Relaxed point defects in Ba3WN4 (Pbca)

Each is one defect in a periodic cell, named by the atoms that it adds and removes. Nearby atoms may have rearranged, and its site needn't be the most stable one. Unless it was free, the lattice is the bulk crystal's, which may come from another functional.

One N vacancy (Ba24N31W8, charge +1), loosely relaxed in r2SCAN:
63
Lattice="-10.4318 0 0 0 0 -10.9022 0 -12.2003 0" pbc="T T T"
N -3.965 -9.515 -10.871
N -6.461 -2.666 -10.833
N -8.469 -0.434 -10.802
Ba -9.104 -4.313 -10.681
Ba -6.529 -10.424 -10.456
W -2.031 -4.748 -9.885
W -3.17 -10.828 -9.804
Ba -5.517 -4.85 -9.565
Ba -10.125 -10.866 -9.507
N -0.702 -5.944 -9.28
N -4.502 -12.011 -9.188
Ba -8.468 -7.367 -8.603
Ba -7.283 -1.541 -8.453
N -2.218 -10.087 -8.357
N -2.972 -3.982 -8.437
N -8.213 -4.047 -8.016
Ba -3.106 -7.546 -7.92
Ba -2.087 -1.462 -7.873
N -7.516 -9.813 -7.814
N -9.631 -12.036 -7.091
N -5.914 -5.884 -7.109
Ba -4.897 -10.906 -6.77
Ba -0.321 -4.791 -6.833
W -8.347 -10.837 -6.518
W -7.271 -4.722 -6.532
Ba -3.909 -4.346 -5.775
Ba -1.418 -10.462 -5.709
N -3.892 -8.77 -5.543
N -1.876 -6.573 -5.528
N -6.522 -3.354 -5.494
N -3.26 -0.416 -5.508
N -8.436 -5.699 -5.422
N -1.287 -2.684 -5.442
Ba -6.441 -7.869 -5.21
N -7.277 -11.455 -5.147
Ba -9.169 -1.728 -5.049
W -3.076 -7.511 -4.433
W -2.107 -1.385 -4.379
Ba -10.024 -7.487 -4.165
Ba -5.595 -1.245 -4.074
N -4.374 -6.305 -3.794
N -0.8 -0.187 -3.756
Ba -7.286 -4.665 -3.061
N -2.119 -8.364 -3.049
N -3.092 -2.146 -2.965
Ba -8.332 -10.79 -2.719
N -7.449 -8.253 -2.602
Ba -2.049 -4.656 -2.477
Ba -3.197 -10.799 -2.372
N -8.225 -2.164 -2.433
N -9.693 -6.303 -1.794
N -6.003 -0.14 -1.637
Ba -4.887 -7.408 -1.397
Ba -0.337 -1.279 -1.33
W -8.372 -7.484 -1.154
W -7.276 -1.377 -1.003
Ba -1.311 -7.887 -0.403
Ba -3.894 -1.786 -0.298
N -9.156 -8.819 -0.104
N -7.197 -6.515 -0.054
N -3.211 -5.702 -0.088
N -1.257 -3.439 -0.065
N -1.991 -11.778 -0.013

One N vacancy (Ba24N31W8, charge -1), loosely relaxed in r2SCAN:
63
Lattice="-10.4318 0 0 0 0 -10.9022 0 -12.2003 0" pbc="T T T"
N -7.193 -6.498 -10.871
N -3.193 -5.745 -10.89
N -1.272 -3.418 -10.9
N -8.427 -0.361 -10.856
N -9.137 -8.804 -10.836
Ba -6.525 -10.383 -10.637
Ba -9.139 -4.346 -10.547
W -3.174 -10.828 -9.883
W -2.027 -4.746 -9.819
Ba -5.494 -4.81 -9.561
Ba -10.132 -10.928 -9.546
N -4.503 -12.008 -9.255
N -0.673 -5.9 -9.207
Ba -8.342 -7.595 -8.482
Ba -7.267 -1.353 -8.534
N -2.231 -10.055 -8.443
N -2.956 -4.02 -8.346
N -7.427 -10.11 -7.973
Ba -3.14 -7.561 -7.911
Ba -2.105 -1.462 -7.899
N -8.299 -3.837 -7.839
N -6.055 -5.98 -7.15
N -9.732 -11.972 -7.106
Ba -4.907 -10.916 -6.837
Ba -0.361 -4.805 -6.776
W -7.205 -4.642 -6.573
W -8.39 -10.801 -6.509
Ba -1.315 -10.41 -5.767
Ba -3.915 -4.36 -5.68
N -1.339 -2.641 -5.571
N -9.148 -9.435 -5.476
N -3.928 -8.813 -5.507
N -1.979 -6.517 -5.538
N -3.281 -0.39 -5.495
N -7.226 -11.779 -5.4
N -6.621 -3.605 -5.166
Ba -9.136 -1.812 -5.162
Ba -6.444 -7.903 -5.071
W -3.104 -7.525 -4.429
W -2.083 -1.37 -4.432
Ba -10.067 -7.252 -4.081
Ba -5.571 -1.292 -4.073
N -4.441 -6.379 -3.8
N -0.754 -0.188 -3.801
Ba -8.442 -10.752 -3.063
N -2.079 -8.291 -3.039
N -3.023 -2.163 -3.002
Ba -7.343 -4.533 -2.78
Ba -3.127 -10.762 -2.453
N -7.447 -8.259 -2.503
N -8.178 -2.014 -2.508
Ba -2.067 -4.633 -2.418
N -9.728 -6.36 -1.623
N -5.881 -0.169 -1.649
Ba -4.882 -7.356 -1.374
Ba -0.282 -1.321 -1.403
W -8.374 -7.509 -1.035
W -7.239 -1.324 -1.046
Ba -1.297 -7.881 -0.33
Ba -3.89 -1.784 -0.338
N -1.993 -11.8 -0.074
N -3.93 -9.519 -0.077
N -6.51 -2.703 -0.011

One Ba vacancy (Ba23N32W8, charge -2), loosely relaxed in r2SCAN:
63
Lattice="-10.4318 0 0 0 0 -10.9022 0 -12.2003 0" pbc="T T T"
N -9.193 -8.697 -10.817
N -1.261 -3.349 -10.842
N -6.476 -2.764 -10.832
N -8.451 -0.538 -10.801
N -7.24 -6.417 -10.749
Ba -9.104 -4.266 -10.489
W -3.204 -10.813 -9.939
W -2.05 -4.683 -9.787
Ba -10.107 -10.922 -9.649
Ba -5.548 -4.811 -9.431
N -4.423 -12.078 -9.282
N -0.764 -5.899 -9.155
N -2.262 -9.982 -8.518
Ba -7.224 -1.387 -8.464
Ba -8.395 -7.639 -8.365
N -7.477 -10.247 -8.267
N -3.017 -3.952 -8.349
Ba -2.034 -1.452 -7.933
Ba -3.154 -7.495 -7.791
N -8.173 -3.959 -7.832
N -9.771 -11.987 -7.172
N -5.933 -5.964 -7.008
Ba -4.884 -10.873 -6.932
W -8.368 -10.798 -6.716
Ba -0.27 -4.824 -6.731
W -7.254 -4.759 -6.392
N -9.103 -9.249 -5.963
Ba -1.253 -10.427 -5.843
N -7.124 -11.759 -5.689
Ba -3.878 -4.319 -5.648
N -3.324 -0.494 -5.626
N -1.905 -6.584 -5.471
N -1.209 -2.64 -5.534
N -3.912 -8.828 -5.387
N -8.447 -5.713 -5.296
N -6.443 -3.473 -5.307
Ba -6.527 -7.981 -4.993
Ba -9.137 -1.556 -5.034
W -2.145 -1.415 -4.48
W -3.084 -7.511 -4.34
Ba -5.656 -1.189 -4.124
Ba -9.994 -7.617 -3.998
N -0.93 -0.16 -3.821
N -4.362 -6.288 -3.707
N -3.076 -2.269 -3.075
Ba -7.271 -4.694 -2.957
N -2.116 -8.273 -2.92
Ba -3.124 -10.733 -2.506
N -7.374 -7.968 -2.406
Ba -1.947 -4.689 -2.36
N -8.274 -2.279 -2.422
N -9.754 -6.194 -1.602
N -5.914 -0.364 -1.629
Ba -0.293 -1.217 -1.445
Ba -4.913 -7.318 -1.298
W -8.409 -7.362 -0.97
W -7.284 -1.482 -1.028
Ba -3.926 -1.794 -0.382
Ba -1.334 -7.867 -0.237
N -1.993 -11.729 -0.143
N -4.046 -9.564 -0.147
Ba -6.679 -10.449 -0.045
N -3.221 -5.633 -0.008

One W vacancy (Ba24N32W7, charge -6), loosely relaxed in r2SCAN:
63
Lattice="-10.4318 0 0 0 0 -10.9022 0 -12.2003 0" pbc="T T T"
N -8.373 -0.343 -10.809
Ba -6.471 -10.33 -10.722
Ba -9.094 -4.301 -10.609
N -6.431 -2.594 -10.543
W -2.942 -10.668 -9.91
W -2.067 -4.712 -9.884
Ba -5.543 -4.804 -9.542
N -0.74 -5.881 -9.296
Ba -9.816 -10.838 -9.228
N -4.1 -11.918 -9.145
N -1.911 -9.695 -8.662
Ba -8.277 -7.611 -8.519
N -3.021 -4.021 -8.416
N -7.04 -9.703 -8.32
Ba -7.646 -1.364 -8.265
N -8.271 -4.025 -7.953
Ba -3.451 -7.617 -7.845
Ba -2.106 -1.443 -7.798
N -10.126 -0.633 -7.496
N -5.976 -5.966 -7.184
Ba -5.266 -10.969 -6.787
Ba -0.347 -4.819 -6.846
W -7.302 -4.789 -6.548
Ba -0.989 -10.667 -6.029
Ba -3.933 -4.295 -5.798
N -2.233 -6.523 -5.625
N -6.517 -3.496 -5.459
N -4.18 -8.787 -5.433
N -8.49 -5.733 -5.448
N -3.21 -0.56 -5.365
Ba -6.901 -8.117 -5.317
N -9.476 -9.276 -5.196
Ba -9.065 -1.69 -5.216
N -7.046 -12.029 -5.145
N -1.338 -2.988 -5.097
W -3.373 -7.428 -4.436
W -1.987 -1.442 -4.257
Ba -10.346 -7.276 -4.141
Ba -5.542 -1.419 -3.983
N -4.604 -6.143 -3.803
N -0.58 -0.247 -3.811
Ba -8.456 -10.75 -3.398
Ba -7.26 -4.818 -3.131
N -2.418 -8.11 -2.962
N -2.817 -1.999 -2.676
Ba -3.101 -10.732 -2.537
N -7.374 -8.123 -2.545
Ba -1.987 -4.576 -2.465
N -8.123 -2.359 -2.235
N -9.713 -6.194 -1.682
N -5.79 -0.358 -1.531
Ba -4.893 -7.366 -1.411
Ba -0.21 -1.186 -1.281
W -8.376 -7.409 -1.128
W -7.184 -1.422 -0.884
Ba -1.288 -7.877 -0.26
N -1.799 -11.594 -0.167
N -3.865 -9.496 -0.156
N -9.152 -8.718 -0.068
N -3.246 -5.65 -0.106
Ba -3.843 -1.663 -0.135
N -7.181 -6.434 -0.034
N -1.257 -3.384 -0.025

One interstitial Ba atom (Ba25N32W8, charge +2), relaxed in r2SCAN:
65
Lattice="-10.4318 0 0 0 0 -10.9022 0 -12.2003 0" pbc="T T T"
N -1.262 -3.415 -10.893
Ba -6.481 -10.479 -10.706
N -9.17 -8.622 -10.655
Ba -9.141 -4.367 -10.532
W -3.098 -10.718 -9.866
W -2.095 -4.717 -9.855
Ba -10.026 -10.973 -9.651
Ba -5.526 -4.677 -9.605
N -4.36 -11.949 -9.231
N -0.814 -5.941 -9.209
Ba -7.632 -7.636 -8.56
N -2.128 -9.824 -8.487
Ba -7.297 -1.415 -8.525
N -3.056 -3.933 -8.441
N -7.392 -10.236 -8.026
Ba -3.671 -7.413 -7.964
N -8.215 -3.918 -7.916
Ba -2.065 -1.451 -7.901
Ba -0.352 -8.099 -7.69
N -9.748 -12.039 -7.157
N -5.934 -5.936 -7.165
Ba -4.935 -10.994 -6.807
Ba -0.303 -4.724 -6.816
W -8.419 -10.846 -6.569
W -7.265 -4.739 -6.515
N -1.889 -6.794 -5.81
Ba -3.899 -4.324 -5.775
Ba -1.395 -10.578 -5.652
N -9.223 -9.428 -5.636
N -4.08 -8.823 -5.499
N -3.238 -0.488 -5.514
N -7.292 -11.766 -5.386
N -8.462 -5.691 -5.431
N -6.47 -3.471 -5.409
N -1.294 -2.767 -5.413
Ba -9.127 -1.797 -5.177
Ba -6.56 -7.886 -4.997
W -3.083 -7.571 -4.544
W -2.078 -1.433 -4.379
Ba -5.561 -1.295 -4.119
Ba -10.055 -7.398 -4.033
N -4.262 -6.281 -3.865
N -0.758 -0.22 -3.798
Ba -8.454 -10.862 -3.071
N -2.121 -8.38 -3.142
Ba -7.315 -4.613 -2.997
N -3.035 -2.15 -2.93
N -8.219 -2.134 -2.557
Ba -3.205 -10.8 -2.433
N -7.514 -8.381 -2.426
Ba -2.081 -4.626 -2.436
N -5.95 -0.176 -1.705
N -9.633 -6.264 -1.649
Ba -4.864 -7.373 -1.468
Ba -0.335 -1.313 -1.377
W -7.273 -1.379 -1.113
W -8.358 -7.477 -0.998
Ba -1.343 -7.848 -0.421
Ba -3.892 -1.71 -0.315
N -1.942 -11.674 -0.088
N -3.961 -9.482 -0.064
N -3.263 -5.648 -0.092
N -7.055 -6.524 -0.032
N -6.493 -2.664 -0.019
N -8.456 -0.431 -0.021

W in place of one Ba atom (Ba23N32W9, charge +4), loosely relaxed in r2SCAN:
64
Lattice="-10.4318 0 0 0 0 -10.9022 0 -12.2003 0" pbc="T T T"
N -1.421 -3.356 -10.833
N -6.71 -2.595 -10.751
N -8.694 -0.178 -10.767
N -7.215 -6.91 -10.677
Ba -6.253 -10.503 -10.557
N -9.2 -9.348 -10.567
Ba -9.275 -4.514 -10.596
N -1.053 -11.414 -10.484
W -9.744 -11.052 -9.949
W -2.852 -10.759 -9.869
W -2.196 -4.714 -9.797
Ba -5.687 -4.851 -9.464
N -4.029 -12.09 -9.358
N -0.846 -5.88 -9.211
N -2.609 -9.682 -8.413
N -3.156 -4.011 -8.338
Ba -7.544 -1.557 -8.301
Ba -8.458 -7.476 -8.236
N -9.582 -11.362 -8.097
Ba -2.066 -1.569 -8.009
N -8.263 -4.039 -7.851
N -6.987 -9.682 -7.722
Ba -3.429 -7.255 -7.716
N -5.985 -5.907 -6.984
Ba -4.73 -10.864 -6.918
W -8.258 -10.625 -6.796
Ba -0.367 -4.847 -6.755
W -7.298 -4.719 -6.371
Ba -1.273 -10.308 -6.107
N -7.408 -11.941 -5.791
Ba -3.918 -4.232 -5.667
N -9.089 -9.477 -5.607
N -3.188 -0.358 -5.587
N -1.203 -2.589 -5.532
N -2.033 -6.494 -5.424
N -6.531 -3.365 -5.317
N -8.444 -5.657 -5.22
N -3.91 -8.908 -5.114
Ba -6.513 -7.906 -5.062
Ba -9.102 -1.934 -4.912
W -2.009 -1.279 -4.476
W -3.177 -7.406 -4.253
Ba -5.496 -1.159 -4.191
Ba -10.109 -7.399 -3.942
N -0.689 -0.06 -3.868
N -4.542 -6.222 -3.659
Ba -8.563 -10.916 -3.257
Ba -7.129 -4.748 -2.953
N -2.984 -2.004 -3.01
Ba -3.047 -10.568 -2.839
N -2.194 -8.032 -2.797
Ba -2.227 -4.652 -2.372
N -7.513 -8.533 -2.308
N -8.533 -2.261 -2.254
N -6.223 -0.316 -1.702
N -9.67 -6.669 -1.386
Ba -0.569 -1.269 -1.352
Ba -4.881 -7.492 -1.29
W -7.535 -1.375 -0.963
W -8.395 -7.871 -0.827
Ba -4.147 -1.827 -0.41
N -3.7 -9.816 -0.307
Ba -1.383 -7.906 -0.113
N -3.369 -5.674 -0.005
